Relaxed structures: Pnma ZrPtGe(100) on Fm-3m CoSi2(110)

4 cells of ZrPtGe(100) on 6 of CoSi2(110), with [001] along [1-10]; the film is strained by +0.1% and −2.3% in the plane and +1.2% along its normal. The learned potential PET-MAD placed the film on the substrate, for up to three pairs of terminations. DFT then relaxed up to 6 Å on each side of the interface, with the rest of the substrate held and the rest of the film rigid, and the same atoms of each slab alone.

The interface (42 Co, 32 Ge, 32 Pt, 84 Si and 32 Zr atoms), relaxed in r2SCAN+rVV10:
222
Lattice="7.5065 0 0 0 15.9238 0 0 0 38.4" pbc="T T F"
Co 3.749 0.003 6.567
Co 7.502 0.003 6.567
Si 1.874 1.279 6.636
Si 5.627 1.279 6.636
Si 1.873 4.032 6.631
Si 5.627 4.032 6.631
Co 3.749 5.311 6.567
Co 7.502 5.311 6.567
Si 1.874 6.587 6.636
Si 5.627 6.587 6.636
Si 1.873 9.34 6.631
Si 5.627 9.34 6.631
Co 3.749 10.619 6.567
Co 7.502 10.619 6.567
Si 1.874 11.895 6.636
Si 5.627 11.895 6.636
Si 1.873 14.648 6.631
Si 5.627 14.648 6.631
Si 0 1.322 8.41
Si 3.753 1.322 8.41
Co 1.876 2.656 8.437
Co 5.629 2.656 8.437
Si 0 3.992 8.411
Si 3.753 3.992 8.411
Si 0 6.63 8.41
Si 3.753 6.63 8.41
Co 1.876 7.964 8.437
Co 5.629 7.964 8.437
Si 0 9.3 8.411
Si 3.753 9.3 8.411
Si 0 11.938 8.41
Si 3.753 11.938 8.41
Co 1.876 13.272 8.437
Co 5.629 13.272 8.437
Si 0 14.608 8.411
Si 3.753 14.608 8.411
Co 3.751 0.001 10.278
Co 7.505 0.001 10.278
Si 1.876 1.327 10.311
Si 5.63 1.327 10.311
Si 1.876 3.986 10.312
Si 5.63 3.986 10.312
Co 3.751 5.308 10.278
Co 7.505 5.308 10.278
Si 1.876 6.635 10.311
Si 5.63 6.635 10.311
Si 1.876 9.294 10.312
Si 5.63 9.294 10.312
Co 3.751 10.616 10.278
Co 7.505 10.616 10.278
Si 1.876 11.943 10.311
Si 5.63 11.943 10.311
Si 1.876 14.602 10.312
Si 5.63 14.602 10.312
Si 0 1.327 12.162
Si 3.753 1.327 12.162
Co 1.877 2.654 12.162
Co 5.63 2.654 12.162
Si 0 3.981 12.162
Si 3.753 3.981 12.162
Si 0 6.635 12.162
Si 3.753 6.635 12.162
Co 1.877 7.962 12.162
Co 5.63 7.962 12.162
Si 0 9.289 12.162
Si 3.753 9.289 12.162
Si 0 11.943 12.162
Si 3.753 11.943 12.162
Co 1.877 13.27 12.162
Co 5.63 13.27 12.162
Si 0 14.597 12.162
Si 3.753 14.597 12.162
Co 3.767 0.006 14
Si 1.904 1.338 14.042
Si 5.667 1.328 14.014
Si 1.904 3.97 14.042
Si 5.667 3.98 14.014
Co 3.767 5.301 14
Si 1.858 6.622 13.996
Si 1.859 9.339 13.991
Si 1.859 11.893 13.991
Si 1.858 14.61 13.996
Co 0.016 0.006 14.076
Co 0.016 5.302 14.076
Si 5.659 6.622 14.057
Si 5.606 9.222 14.104
Co 3.79 10.616 14.079
Co 7.429 10.615 14.077
Si 5.606 12.01 14.104
Si 5.659 14.61 14.056
Si 3.658 6.73 15.683
Si 3.658 14.501 15.683
Co 1.831 8.025 15.825
Co 1.831 13.207 15.826
Si 0.136 1.337 15.941
Si 3.898 1.327 15.863
Co 5.756 2.654 15.903
Si 0.136 3.97 15.94
Si 3.898 3.98 15.863
Si 0.032 6.617 15.941
Si 7.426 9.243 15.912
Si 7.427 11.988 15.912
Si 0.032 14.614 15.94
Co 2.018 2.654 15.969
Si 3.735 9.322 15.958
Si 3.736 11.909 15.958
Co 5.564 7.783 16.158
Co 5.565 13.447 16.156
Co 4.085 5.565 17.527
Co 4.085 15.665 17.527
Si 2.184 1.165 17.695
Si 5.859 1.276 17.721
Si 5.861 4.03 17.722
Si 2.185 4.141 17.695
Si 2.099 6.686 17.652
Si 1.797 9.249 17.7
Co 7.43 10.615 17.732
Si 1.797 11.982 17.7
Si 2.098 14.545 17.653
Co 0.271 5.342 17.824
Si 5.625 9.339 17.765
Si 5.625 11.892 17.765
Co 0.27 15.888 17.825
Co 3.693 10.615 17.946
Si 5.933 6.601 18.319
Si 5.932 14.628 18.319
Zr 3.747 8.198 19.41
Zr 3.747 13.031 19.412
Zr 3.941 0.636 19.773
Zr 1.163 2.653 19.788
Pt 5.915 2.652 19.753
Zr 3.942 4.668 19.773
Zr 1.198 10.615 19.938
Pt 5.781 10.615 19.918
Zr 0.84 6.57 20.057
Zr 0.839 14.659 20.058
Pt 5.665 6.641 20.892
Pt 5.664 14.587 20.892
Ge 3.551 10.614 21.234
Ge 6.828 0.819 21.343
Ge 6.829 4.486 21.343
Ge 6.879 8.758 21.307
Ge 6.879 12.471 21.307
Ge 3.368 2.652 21.519
Ge 3.193 6.628 21.575
Ge 3.193 14.601 21.576
Pt 1.817 8.686 22.015
Pt 1.817 12.542 22.016
Pt 1.745 0.684 22.061
Pt 1.745 4.621 22.06
Zr 4.641 8.678 22.932
Zr 4.641 12.551 22.932
Zr 4.633 0.664 23.025
Zr 4.633 4.64 23.025
Zr 7.405 2.652 23.283
Zr 7.425 6.655 23.299
Zr 7.416 10.614 23.265
Zr 7.425 14.573 23.299
Pt 2.706 2.652 24.092
Pt 2.748 6.644 24.114
Pt 2.729 10.614 24.054
Pt 2.749 14.584 24.116
Ge 1.391 8.639 24.749
Ge 1.391 12.59 24.749
Ge 1.383 0.655 24.757
Ge 1.383 4.65 24.757
Ge 5.142 6.651 24.842
Ge 5.126 10.614 24.836
Ge 5.143 14.577 24.842
Ge 5.125 2.652 24.856
Pt 6.521 0.662 25.509
Pt 6.521 4.643 25.509
Pt 6.521 8.624 25.509
Pt 6.521 12.605 25.509
Zr 3.675 0.66 26.315
Zr 3.675 4.641 26.315
Zr 3.675 8.622 26.315
Zr 3.675 12.603 26.315
Zr 0.925 2.654 26.652
Zr 0.925 6.635 26.652
Zr 0.925 10.616 26.652
Zr 0.925 14.597 26.652
Pt 5.579 2.654 27.451
Pt 5.579 6.635 27.451
Pt 5.579 10.616 27.451
Pt 5.579 14.597 27.451
Ge 6.926 0.663 28.131
Ge 6.926 4.644 28.131
Ge 6.926 8.625 28.131
Ge 6.926 12.605 28.131
Ge 3.208 2.648 28.17
Ge 3.208 6.629 28.17
Ge 3.208 10.61 28.17
Ge 3.208 14.591 28.17
Pt 1.805 0.661 28.853
Pt 1.805 4.642 28.853
Pt 1.805 8.623 28.853
Pt 1.805 12.603 28.853
Zr 4.626 0.66 29.777
Zr 4.626 4.641 29.777
Zr 4.626 8.621 29.777
Zr 4.626 12.602 29.777
Zr 7.487 2.653 30.089
Zr 7.487 6.634 30.089
Zr 7.487 10.614 30.089
Zr 7.487 14.595 30.089
Pt 2.78 2.65 30.653
Pt 2.78 6.631 30.653
Pt 2.78 10.612 30.653
Pt 2.78 14.593 30.653
Ge 1.539 0.659 31.601
Ge 1.539 4.64 31.601
Ge 1.539 8.621 31.601
Ge 1.539 12.602 31.601
Pt 6.502 0.662 31.801
Pt 6.502 4.643 31.801
Pt 6.502 8.624 31.801
Pt 6.502 12.605 31.801
Ge 4.982 2.654 31.897
Ge 4.982 6.635 31.897
Ge 4.982 10.616 31.897
Ge 4.982 14.597 31.897

The strained slab of Pnma ZrPtGe(100) alone (32 Ge, 32 Pt and 32 Zr atoms), relaxed in r2SCAN+rVV10:
96
Lattice="7.5065 0 0 0 15.9238 0 0 0 25.6" pbc="T T F"
Zr 4.02 0.659 6.724
Zr 4.02 4.64 6.724
Zr 4.02 8.621 6.724
Zr 4.02 12.602 6.724
Zr 0.936 2.649 6.936
Zr 0.936 6.63 6.936
Zr 0.936 10.611 6.936
Zr 0.936 14.592 6.936
Pt 5.632 2.649 7.617
Pt 5.632 6.63 7.617
Pt 5.632 10.611 7.617
Pt 5.632 14.592 7.617
Ge 7.026 0.659 8.184
Ge 7.026 4.64 8.183
Ge 7.026 8.621 8.184
Ge 7.026 12.602 8.183
Ge 3.22 2.649 8.421
Ge 3.22 6.63 8.421
Ge 3.22 10.611 8.421
Ge 3.22 14.592 8.421
Pt 1.888 0.659 9.122
Pt 1.888 4.64 9.122
Pt 1.888 8.621 9.122
Pt 1.888 12.602 9.122
Zr 4.743 0.659 9.902
Zr 4.743 4.64 9.902
Zr 4.743 8.621 9.902
Zr 4.743 12.602 9.902
Zr 7.478 2.65 10.196
Zr 7.478 6.63 10.196
Zr 7.478 10.611 10.196
Zr 7.478 14.592 10.196
Pt 2.83 2.649 11.038
Pt 2.83 6.63 11.038
Pt 2.83 10.611 11.038
Pt 2.83 14.592 11.038
Ge 1.453 0.659 11.704
Ge 1.453 4.64 11.704
Ge 1.453 8.621 11.704
Ge 1.453 12.602 11.704
Ge 5.216 2.649 11.783
Ge 5.216 6.63 11.783
Ge 5.216 10.611 11.783
Ge 5.216 14.592 11.783
Pt 6.59 0.659 12.449
Pt 6.59 4.64 12.449
Pt 6.59 8.621 12.449
Pt 6.59 12.602 12.449
Zr 3.743 0.657 13.255
Zr 3.743 4.638 13.255
Zr 3.743 8.619 13.255
Zr 3.743 12.6 13.255
Zr 0.994 2.651 13.591
Zr 0.994 6.632 13.591
Zr 0.994 10.613 13.591
Zr 0.994 14.594 13.591
Pt 5.647 2.651 14.391
Pt 5.647 6.632 14.391
Pt 5.647 10.613 14.391
Pt 5.647 14.594 14.391
Ge 6.995 0.66 15.07
Ge 3.277 2.646 15.109
Ge 6.995 4.641 15.07
Ge 3.277 6.627 15.109
Ge 6.995 8.622 15.07
Ge 3.277 10.608 15.109
Ge 6.995 12.603 15.07
Ge 3.277 14.588 15.109
Pt 1.873 0.658 15.793
Pt 1.873 4.639 15.793
Pt 1.873 8.62 15.793
Pt 1.873 12.601 15.793
Zr 4.695 0.657 16.716
Zr 4.695 4.638 16.716
Zr 4.695 8.619 16.716
Zr 4.695 12.6 16.716
Zr 0.049 2.65 17.028
Zr 0.049 6.631 17.028
Zr 0.049 10.612 17.028
Zr 0.049 14.593 17.028
Pt 2.849 2.647 17.593
Pt 2.849 6.628 17.593
Pt 2.849 10.609 17.593
Pt 2.849 14.59 17.593
Ge 1.608 0.656 18.54
Ge 1.608 4.637 18.54
Ge 1.608 8.618 18.54
Ge 1.608 12.599 18.54
Pt 6.571 0.659 18.74
Pt 6.571 4.64 18.74
Pt 6.571 8.621 18.74
Pt 6.571 12.602 18.74
Ge 5.051 2.651 18.837
Ge 5.051 6.632 18.837
Ge 5.051 10.613 18.837
Ge 5.051 14.594 18.837

The interface (42 Co, 32 Ge, 32 Pt, 84 Si and 32 Zr atoms), relaxed in r2SCAN+rVV10:
222
Lattice="7.5065 0 0 0 15.9238 0 0 0 40.32" pbc="T T F"
Co 3.749 0.003 7.377
Co 7.502 0.003 7.377
Si 1.874 1.279 7.446
Si 5.627 1.279 7.446
Si 1.873 4.032 7.441
Si 5.627 4.032 7.441
Co 3.749 5.311 7.377
Co 7.502 5.311 7.377
Si 1.874 6.587 7.446
Si 5.627 6.587 7.446
Si 1.873 9.34 7.441
Si 5.627 9.34 7.441
Co 3.749 10.619 7.377
Co 7.502 10.619 7.377
Si 1.874 11.895 7.446
Si 5.627 11.895 7.446
Si 1.873 14.648 7.441
Si 5.627 14.648 7.441
Si 0 1.322 9.22
Si 3.753 1.322 9.22
Co 1.876 2.656 9.246
Co 5.629 2.656 9.246
Si 0 3.992 9.22
Si 3.753 3.992 9.22
Si 0 6.63 9.22
Si 3.753 6.63 9.22
Co 1.876 7.964 9.246
Co 5.629 7.964 9.246
Si 0 9.3 9.22
Si 3.753 9.3 9.22
Si 0 11.938 9.22
Si 3.753 11.938 9.22
Co 1.876 13.272 9.246
Co 5.629 13.272 9.246
Si 0 14.608 9.22
Si 3.753 14.608 9.22
Co 3.751 0.001 11.087
Co 7.505 0.001 11.087
Si 1.876 1.327 11.12
Si 5.63 1.327 11.12
Si 1.876 3.986 11.122
Si 5.63 3.986 11.122
Co 3.751 5.308 11.087
Co 7.505 5.308 11.087
Si 1.876 6.635 11.12
Si 5.63 6.635 11.12
Si 1.876 9.294 11.122
Si 5.63 9.294 11.122
Co 3.751 10.616 11.087
Co 7.505 10.616 11.087
Si 1.876 11.943 11.12
Si 5.63 11.943 11.12
Si 1.876 14.602 11.122
Si 5.63 14.602 11.122
Si 0 1.327 12.971
Si 3.753 1.327 12.971
Co 1.877 2.654 12.971
Co 5.63 2.654 12.971
Si 0 3.981 12.971
Si 3.753 3.981 12.971
Si 0 6.635 12.971
Si 3.753 6.635 12.971
Co 1.877 7.962 12.971
Co 5.63 7.962 12.971
Si 0 9.289 12.971
Si 3.753 9.289 12.971
Si 0 11.943 12.971
Si 3.753 11.943 12.971
Co 1.877 13.27 12.971
Co 5.63 13.27 12.971
Si 0 14.597 12.971
Si 3.753 14.597 12.971
Si 1.869 11.865 14.746
Si 1.869 14.675 14.747
Co 7.506 0.038 14.794
Si 1.9 1.367 14.843
Si 1.9 9.248 14.843
Co -0.001 10.577 14.794
Si 5.607 11.913 14.795
Si 5.607 14.626 14.796
Co 3.748 0.041 14.876
Si 5.614 1.344 14.873
Si 5.649 3.922 14.917
Si 1.902 3.991 14.875
Co 7.487 5.308 14.888
Si 1.902 6.624 14.875
Si 5.649 6.694 14.917
Si 5.614 9.272 14.873
Co 3.748 10.574 14.876
Co 3.812 5.308 14.951
Co 1.723 13.269 16.5
Si 0.078 1.349 16.574
Si 0.077 9.265 16.573
Si 7.363 11.88 16.627
Si 7.363 14.658 16.626
Si 0.037 3.987 16.735
Si 0.037 6.627 16.735
Si 3.644 11.957 16.667
Co 5.543 13.269 16.666
Si 3.645 14.581 16.666
Si 3.749 1.245 16.824
Co 1.905 2.666 16.827
Si 3.823 3.957 16.809
Si 3.823 6.657 16.809
Co 1.905 7.949 16.827
Si 3.749 9.37 16.824
Co 5.7 2.485 16.974
Co 5.699 8.13 16.974
Si 1.705 12.045 18.287
Si 1.705 14.498 18.284
Co 7.037 0.273 18.447
Co 7.033 10.338 18.446
Si 5.459 11.938 18.394
Si 5.46 14.599 18.393
Si 1.825 1.148 18.488
Si 5.662 4.061 18.541
Si 5.661 6.552 18.54
Si 1.823 9.466 18.487
Si 2.07 4.088 18.618
Co 0.07 5.307 18.622
Si 2.07 6.526 18.618
Co 3.896 5.307 18.796
Co 3.509 10.805 18.755
Co 3.511 15.732 18.754
Si 5.095 1.467 19.037
Si 5.093 9.144 19.038
Zr 0.189 2.767 19.727
Zr 0.189 7.845 19.728
Zr 0.717 11.215 20.452
Zr 0.718 15.315 20.453
Pt 5.406 11.238 20.65
Pt 5.407 15.296 20.65
Pt 5.037 3.32 20.774
Pt 5.037 7.29 20.774
Ge 6.709 5.305 21.142
Ge 2.592 3.382 21.15
Ge 2.591 7.226 21.151
Ge 3.087 11.236 21.442
Ge 3.088 15.298 21.442
Ge 6.557 13.266 21.549
Ge 6.46 1.366 21.69
Ge 6.458 9.243 21.692
Pt 1.44 1.388 22.286
Pt 1.474 5.304 22.341
Pt 1.439 9.221 22.287
Pt 1.526 13.266 22.257
Zr 4.212 5.304 22.857
Zr 4.147 1.418 23.07
Zr 4.146 9.191 23.07
Zr 4.257 13.266 23.052
Zr 7.017 3.412 23.333
Zr 7.017 7.196 23.333
Zr 6.969 11.296 23.446
Zr 6.969 15.237 23.445
Pt 2.327 3.334 24.231
Pt 2.327 7.275 24.232
Pt 2.311 11.259 24.187
Pt 2.311 15.273 24.187
Ge 0.951 1.347 24.86
Ge 4.719 3.348 24.897
Ge 0.955 5.305 24.9
Ge 4.719 7.259 24.897
Ge 0.951 9.262 24.86
Ge 4.683 11.262 24.917
Ge 0.977 13.267 24.875
Ge 4.683 15.269 24.917
Pt 6.078 1.323 25.611
Pt 6.078 5.304 25.611
Pt 6.078 9.285 25.611
Pt 6.078 13.266 25.611
Zr 3.232 1.322 26.417
Zr 3.232 5.303 26.417
Zr 3.232 9.284 26.417
Zr 3.232 13.264 26.417
Zr 0.482 3.315 26.754
Zr 0.482 7.296 26.754
Zr 0.482 11.277 26.754
Zr 0.482 15.258 26.754
Pt 5.14 3.319 27.559
Pt 5.14 7.3 27.559
Pt 5.14 11.281 27.559
Pt 5.14 15.262 27.559
Ge 6.5 1.326 28.226
Ge 6.5 5.307 28.226
Ge 6.5 9.288 28.226
Ge 6.5 13.269 28.226
Ge 2.758 3.312 28.285
Ge 2.758 7.293 28.285
Ge 2.758 11.274 28.285
Ge 2.758 15.255 28.285
Pt 1.387 1.324 28.964
Pt 1.387 5.305 28.964
Pt 1.387 9.286 28.964
Pt 1.387 13.266 28.964
Zr 4.193 1.325 29.821
Zr 4.193 5.306 29.821
Zr 4.193 9.287 29.821
Zr 4.193 13.267 29.821
Zr 7.028 3.313 30.159
Zr 7.028 7.294 30.159
Zr 7.028 11.275 30.159
Zr 7.028 15.256 30.159
Pt 2.297 3.316 30.842
Pt 2.297 7.297 30.842
Pt 2.297 11.278 30.842
Pt 2.297 15.259 30.842
Ge 0.941 1.324 31.767
Ge 0.941 5.305 31.767
Ge 0.941 9.286 31.767
Ge 0.941 13.267 31.767
Pt 6.055 1.322 31.901
Pt 6.055 5.303 31.901
Pt 6.055 9.284 31.901
Pt 6.055 13.265 31.901
Ge 4.643 3.312 32.029
Ge 4.643 7.293 32.029
Ge 4.643 11.274 32.029
Ge 4.643 15.255 32.029
Zr 3.228 1.323 32.958
Zr 3.228 5.304 32.958
Zr 3.228 9.285 32.958
Zr 3.228 13.266 32.958

The strained slab of Pnma ZrPtGe(100) alone (32 Ge, 32 Pt and 32 Zr atoms), relaxed in r2SCAN+rVV10:
96
Lattice="7.5065 0 0 0 15.9238 0 0 0 25.92" pbc="T T F"
Zr 0.474 3.311 6.637
Zr 0.474 7.294 6.637
Zr 0.475 11.273 6.637
Zr 0.474 15.255 6.637
Ge 6.53 1.321 7.492
Ge 6.532 5.302 7.49
Ge 6.529 9.283 7.489
Ge 6.53 13.264 7.487
Pt 5.18 3.312 7.715
Pt 5.18 7.292 7.716
Pt 5.18 11.274 7.716
Pt 5.18 15.254 7.716
Ge 2.782 3.312 7.809
Ge 2.782 7.292 7.81
Ge 2.782 11.274 7.812
Ge 2.782 15.255 7.811
Pt 1.402 1.322 8.636
Pt 1.402 5.302 8.637
Pt 1.401 9.283 8.636
Pt 1.4 13.265 8.636
Zr 4.174 1.322 9.405
Zr 4.174 5.302 9.405
Zr 4.174 9.283 9.405
Zr 4.174 13.264 9.405
Zr 7.034 3.312 9.752
Zr 7.034 7.293 9.752
Zr 7.034 11.273 9.752
Zr 7.034 15.256 9.752
Pt 2.317 3.312 10.576
Pt 2.317 7.293 10.575
Pt 2.317 11.274 10.575
Pt 2.317 15.255 10.575
Ge 0.956 1.322 11.262
Ge 4.72 3.311 11.32
Ge 0.956 5.303 11.261
Ge 4.72 7.292 11.319
Ge 0.956 9.284 11.261
Ge 4.72 11.273 11.319
Ge 0.956 13.265 11.261
Ge 4.72 15.254 11.319
Pt 6.084 1.321 11.986
Pt 6.084 5.302 11.986
Pt 6.084 9.283 11.986
Pt 6.084 13.264 11.986
Zr 3.238 1.32 12.792
Zr 3.238 5.301 12.792
Zr 3.238 9.282 12.792
Zr 3.238 13.263 12.792
Zr 0.488 3.313 13.129
Zr 0.488 7.294 13.129
Zr 0.488 11.275 13.129
Zr 0.488 15.256 13.129
Pt 5.146 3.317 13.934
Pt 5.146 7.298 13.934
Pt 5.146 11.279 13.934
Pt 5.146 15.26 13.934
Ge 6.506 1.324 14.601
Ge 6.506 5.305 14.601
Ge 6.506 9.286 14.601
Ge 6.506 13.267 14.601
Ge 2.764 3.31 14.66
Ge 2.764 7.291 14.66
Ge 2.764 11.272 14.66
Ge 2.764 15.253 14.66
Pt 1.393 1.322 15.339
Pt 1.393 5.303 15.339
Pt 1.393 9.284 15.339
Pt 1.393 13.265 15.339
Zr 4.199 1.323 16.196
Zr 4.199 5.304 16.196
Zr 4.199 9.285 16.196
Zr 4.199 13.266 16.196
Zr 7.034 3.311 16.534
Zr 7.034 7.292 16.534
Zr 7.034 11.273 16.534
Zr 7.034 15.254 16.534
Pt 2.303 3.314 17.217
Pt 2.303 7.295 17.217
Pt 2.303 11.276 17.217
Pt 2.303 15.257 17.217
Ge 0.947 1.322 18.142
Ge 0.947 5.303 18.142
Ge 0.947 9.284 18.142
Ge 0.947 13.265 18.142
Pt 6.061 1.32 18.276
Pt 6.061 5.301 18.276
Pt 6.061 9.282 18.276
Pt 6.061 13.263 18.276
Ge 4.649 3.31 18.404
Ge 4.649 7.291 18.404
Ge 4.649 11.272 18.404
Ge 4.649 15.253 18.404
Zr 3.234 1.321 19.333
Zr 3.234 5.302 19.333
Zr 3.234 9.283 19.333
Zr 3.234 13.264 19.333

The interface (42 Co, 32 Ge, 32 Pt, 84 Si and 32 Zr atoms), relaxed in r2SCAN+rVV10:
222
Lattice="7.5065 0 0 0 15.9238 0 0 0 38.4" pbc="T T F"
Co 3.749 0.003 6.552
Co 7.502 0.003 6.552
Si 1.874 1.279 6.621
Si 5.627 1.279 6.621
Si 1.873 4.032 6.616
Si 5.627 4.032 6.616
Co 3.749 5.311 6.552
Co 7.502 5.311 6.552
Si 1.874 6.587 6.621
Si 5.627 6.587 6.621
Si 1.873 9.34 6.616
Si 5.627 9.34 6.616
Co 3.749 10.619 6.552
Co 7.502 10.619 6.552
Si 1.874 11.895 6.621
Si 5.627 11.895 6.621
Si 1.873 14.648 6.616
Si 5.627 14.648 6.616
Si 0 1.322 8.395
Si 3.753 1.322 8.395
Co 1.876 2.656 8.422
Co 5.629 2.656 8.422
Si 0 3.992 8.395
Si 3.753 3.992 8.395
Si 0 6.63 8.395
Si 3.753 6.63 8.395
Co 1.876 7.964 8.422
Co 5.629 7.964 8.422
Si 0 9.3 8.395
Si 3.753 9.3 8.395
Si 0 11.938 8.395
Si 3.753 11.938 8.395
Co 1.876 13.272 8.422
Co 5.629 13.272 8.422
Si 0 14.608 8.395
Si 3.753 14.608 8.395
Co 3.751 0.001 10.263
Co 7.505 0.001 10.263
Si 1.876 1.327 10.296
Si 5.63 1.327 10.296
Si 1.876 3.986 10.297
Si 5.63 3.986 10.297
Co 3.751 5.308 10.263
Co 7.505 5.308 10.263
Si 1.876 6.635 10.296
Si 5.63 6.635 10.296
Si 1.876 9.294 10.297
Si 5.63 9.294 10.297
Co 3.751 10.616 10.263
Co 7.505 10.616 10.263
Si 1.876 11.943 10.296
Si 5.63 11.943 10.296
Si 1.876 14.602 10.297
Si 5.63 14.602 10.297
Si 0 1.327 12.146
Si 3.753 1.327 12.146
Co 1.877 2.654 12.146
Co 5.63 2.654 12.146
Si 0 3.981 12.146
Si 3.753 3.981 12.146
Si 0 6.635 12.146
Si 3.753 6.635 12.146
Co 1.877 7.962 12.146
Co 5.63 7.962 12.146
Si 0 9.289 12.146
Si 3.753 9.289 12.146
Si 0 11.943 12.146
Si 3.753 11.943 12.146
Co 1.877 13.27 12.146
Co 5.63 13.27 12.146
Si 0 14.597 12.146
Si 3.753 14.597 12.146
Co 0.018 0.004 14.017
Si 5.629 1.316 13.99
Si 1.876 1.354 14.029
Si 5.632 4.006 14.004
Co 0.014 5.315 14.02
Si 5.626 6.627 13.995
Si 1.879 6.65 14.029
Si 1.879 9.272 14.031
Si 5.627 9.293 13.999
Co 0.013 10.606 14.018
Co 3.738 10.611 14.04
Si 5.632 11.915 14.003
Si 1.875 11.95 14.049
Si 1.877 14.579 14.019
Si 5.63 14.613 13.989
Co 3.734 0.003 14.061
Si 1.876 3.968 14.062
Co 3.737 5.307 14.056
Si 0.019 1.337 15.836
Co 5.614 2.664 15.845
Co 5.613 13.264 15.845
Si 0.018 14.587 15.835
Si 3.722 1.321 15.907
Si 7.489 3.999 15.886
Si 0.028 6.613 15.867
Si 3.734 6.59 15.922
Co 5.621 7.955 15.88
Si 0.029 9.308 15.868
Si 3.737 9.327 15.907
Si 3.759 11.911 15.93
Si 7.487 11.929 15.874
Si 3.722 14.611 15.908
Co 1.868 2.679 16.03
Si 3.744 4.013 15.967
Co 1.902 7.957 15.997
Co 1.873 13.254 15.995
Si 5.645 1.248 17.482
Si 5.641 6.556 17.508
Si 5.656 9.364 17.505
Si 5.632 14.68 17.483
Si 1.892 1.254 17.709
Si 1.861 6.537 17.717
Si 1.856 9.37 17.728
Si 1.901 14.641 17.728
Co 0.011 15.917 17.741
Si 5.61 3.864 17.813
Co 7.487 5.254 17.772
Co 7.499 10.685 17.774
Si 1.897 11.911 17.817
Si 5.595 12.07 17.828
Si 1.885 3.992 17.925
Co 3.79 10.632 17.927
Co 3.817 0.015 17.978
Co 3.797 5.277 18.011
Pt 5.863 2.041 19.655
Pt 5.791 9.959 19.742
Pt 5.865 13.916 19.66
Ge 3.301 1.737 19.828
Ge 7.362 4.046 19.841
Pt 5.804 6.104 19.76
Ge 7.406 8.033 19.838
Ge 7.442 11.964 19.81
Ge 3.249 14.148 19.856
Ge 7.442 0.028 20.028
Ge 3.323 6.142 20.122
Ge 3.296 9.922 20.097
Pt 2.264 3.879 20.482
Pt 2.218 12.072 20.829
Pt 2.089 8.023 21.016
Pt 2.159 0.022 21.18
Zr 4.957 0.02 21.548
Zr 4.905 3.956 21.52
Zr 4.93 12.049 21.549
Zr 4.953 8.03 21.623
Zr 0.275 2.101 21.92
Zr 0.212 5.99 21.933
Zr 0.204 10.024 21.945
Zr 0.248 13.93 21.949
Pt 3.037 6.013 22.801
Pt 3.046 9.999 22.827
Pt 3.064 2.078 22.853
Pt 3.065 13.961 22.917
Ge 1.692 4.042 23.428
Ge 5.455 2.031 23.48
Ge 5.42 5.992 23.485
Ge 1.648 8.009 23.496
Ge 5.425 10.021 23.508
Ge 1.687 11.976 23.46
Ge 5.45 13.985 23.505
Ge 1.642 0.059 23.553
Pt 6.806 4.024 24.141
Pt 6.783 8 24.144
Pt 6.805 11.995 24.145
Pt 6.779 0.052 24.162
Zr 3.962 0.046 25.005
Zr 3.962 4.027 25.005
Zr 3.962 8.008 25.005
Zr 3.962 11.988 25.005
Zr 1.212 2.039 25.342
Zr 1.212 6.02 25.342
Zr 1.212 10.001 25.342
Zr 1.212 13.982 25.342
Pt 5.871 2.043 26.147
Pt 5.871 6.024 26.147
Pt 5.871 10.005 26.147
Pt 5.871 13.986 26.147
Ge 7.24 0.054 26.836
Ge 7.24 4.035 26.836
Ge 7.24 8.016 26.836
Ge 7.24 11.997 26.836
Ge 3.488 2.042 26.89
Ge 3.488 6.023 26.89
Ge 3.488 10.004 26.89
Ge 3.488 13.985 26.89
Pt 2.111 0.053 27.503
Pt 2.111 4.034 27.503
Pt 2.111 8.015 27.503
Pt 2.111 11.996 27.503
Zr 4.989 0.055 28.441
Zr 4.989 4.036 28.441
Zr 4.989 8.016 28.441
Zr 4.989 11.997 28.441
Zr 0.197 2.043 28.71
Zr 0.197 6.024 28.71
Zr 0.197 10.005 28.71
Zr 0.197 13.986 28.71
Pt 3.126 2.045 29.486
Pt 3.126 6.026 29.486
Pt 3.126 10.007 29.486
Pt 3.126 13.988 29.486
Ge 1.748 0.054 30.066
Ge 1.748 4.035 30.066
Ge 1.748 8.016 30.066
Ge 1.748 11.997 30.066
Ge 5.479 2.044 30.516
Ge 5.479 6.025 30.516
Ge 5.479 10.006 30.516
Ge 5.479 13.987 30.516
Pt 6.908 0.054 30.941
Pt 6.908 4.035 30.941
Pt 6.908 8.016 30.941
Pt 6.908 11.997 30.941
Zr 3.96 0.053 31.628
Zr 3.96 4.034 31.628
Zr 3.96 8.015 31.628
Zr 3.96 11.996 31.628
Zr 1.088 2.047 31.845
Zr 1.088 6.028 31.845
Zr 1.088 10.009 31.845
Zr 1.088 13.99 31.845
